Relaxed structures: TiAl(101) on S-ended Ti2SC(0001) (211 MAX structure)

The metal film is strained to fit the substrate, and the learned potential PET-MAD placed it. DFT then relaxed the substrate's upper half and the film's two nearest planes, with the rest of the film rigid.

The substrate's slab alone (22 C, 22 S and 44 Ti atoms), relaxed in r2SCAN+rVV10:
88
Lattice="4.7932 -2.7673 0 6.3909 16.604 0 0 0 29.4393" pbc="T T F"
Ti 3.195 -1.845 5.5
Ti 1.597 0.923 5.5
Ti 4.793 0.923 5.5
Ti 3.195 3.69 5.5
Ti 6.39 3.69 5.5
Ti 4.793 6.457 5.5
Ti 7.988 6.457 5.5
Ti 6.39 9.225 5.5
Ti 4.793 11.992 5.5
Ti 7.988 11.992 5.5
Ti 6.39 14.759 5.5
C 0 0 6.503
C 3.195 0 6.503
C 1.598 2.768 6.503
C 4.793 2.768 6.503
C 3.195 5.535 6.503
C 6.391 5.535 6.503
C 4.793 8.302 6.503
C 7.989 8.302 6.503
C 6.391 11.07 6.503
C 9.586 11.07 6.503
C 7.989 13.837 6.503
Ti 1.598 -0.922 7.686
Ti 4.793 -0.922 7.686
Ti 3.196 1.845 7.686
Ti 6.391 1.845 7.686
Ti 4.793 4.612 7.686
Ti 3.196 7.38 7.686
Ti 6.391 7.38 7.686
Ti 4.793 10.147 7.686
Ti 7.989 10.147 7.686
Ti 6.391 12.914 7.686
Ti 9.586 12.914 7.686
S 3.195 -1.845 9.363
S 1.598 0.922 9.363
S 4.793 0.922 9.363
S 3.195 3.69 9.363
S 6.391 3.69 9.363
S 4.793 6.457 9.363
S 7.989 6.457 9.363
S 6.391 9.224 9.363
S 4.793 11.992 9.363
S 7.989 11.992 9.363
S 6.391 14.759 9.363
Ti 1.598 -0.923 11.053
Ti 4.793 -0.923 11.053
Ti 3.195 1.845 11.053
Ti 6.391 1.845 11.053
Ti 4.793 4.612 11.053
Ti 3.196 7.38 11.053
Ti 6.391 7.379 11.053
Ti 4.793 10.147 11.053
Ti 7.989 10.147 11.053
Ti 6.391 12.914 11.053
Ti 9.586 12.914 11.053
C 0 0 12.146
C 3.195 0 12.146
C 1.597 2.767 12.146
C 4.793 2.767 12.146
C 3.195 5.534 12.146
C 6.391 5.534 12.146
C 4.793 8.302 12.146
C 7.988 8.302 12.146
C 6.391 11.069 12.146
C 9.586 11.069 12.146
C 7.988 13.836 12.146
Ti 3.195 -1.845 13.4
Ti 1.597 0.922 13.4
Ti 4.792 0.922 13.4
Ti 3.195 3.69 13.4
Ti 6.39 3.69 13.4
Ti 4.792 6.457 13.4
Ti 7.988 6.457 13.4
Ti 6.39 9.224 13.4
Ti 4.792 11.992 13.4
Ti 7.988 11.992 13.4
Ti 6.39 14.759 13.4
S 1.597 -0.922 14.904
S 4.793 -0.923 14.904
S 3.195 1.845 14.904
S 6.391 1.845 14.904
S 4.793 4.612 14.904
S 3.195 7.38 14.904
S 6.391 7.379 14.904
S 4.793 10.147 14.904
S 7.988 10.147 14.904
S 6.391 12.914 14.904
S 9.586 12.914 14.904

The strained film alone (28 Al and 28 Ti atoms), relaxed in r2SCAN+rVV10:
56
Lattice="4.7932 -2.7673 0 6.3909 16.604 0 0 0 29.4393" pbc="T T F"
Al 4.122 -0.003 17.137
Al 4.35 2.764 17.137
Al 4.579 5.531 17.137
Al 4.807 8.299 17.137
Al 5.035 11.066 17.137
Al 10.057 11.066 17.137
Al 10.285 13.833 17.137
Ti 1.694 1.336 17.247
Ti 1.922 4.104 17.247
Ti 6.944 4.104 17.247
Ti 7.172 6.871 17.247
Ti 7.4 9.638 17.247
Ti 7.628 12.406 17.247
Ti 7.857 15.173 17.247
Ti 3.053 -1.29 19.508
Al 0.654 0.078 19.485
Al 5.676 0.078 19.485
Ti 3.281 1.477 19.508
Al 5.904 2.845 19.485
Ti 3.509 4.244 19.508
Al 6.132 5.613 19.485
Ti 3.738 7.012 19.508
Al 6.361 8.38 19.485
Ti 3.966 9.779 19.508
Ti 8.987 9.779 19.508
Al 6.589 11.147 19.485
Ti 9.216 12.547 19.508
Al 6.817 13.915 19.485
Ti 4.669 -1.199 21.796
Al 2.273 0.185 21.796
Ti 4.898 1.569 21.796
Al 2.501 2.952 21.796
Ti 5.126 4.336 21.796
Al 2.729 5.72 21.796
Al 7.751 5.72 21.796
Ti 5.354 7.103 21.796
Al 7.979 8.487 21.796
Ti 5.582 9.871 21.796
Al 8.207 11.254 21.796
Ti 5.81 12.638 21.796
Al 8.435 14.022 21.796
Ti 6.039 15.405 21.796
Al 3.898 0.185 24.104
Ti 1.501 1.569 24.104
Al 4.126 2.952 24.104
Ti 1.729 4.336 24.104
Ti 6.751 4.336 24.104
Al 4.354 5.72 24.104
Ti 6.979 7.103 24.104
Al 4.582 8.487 24.104
Ti 7.207 9.871 24.104
Al 4.811 11.254 24.104
Al 9.832 11.254 24.104
Ti 7.435 12.638 24.104
Al 10.06 14.021 24.104
Ti 7.664 15.405 24.104
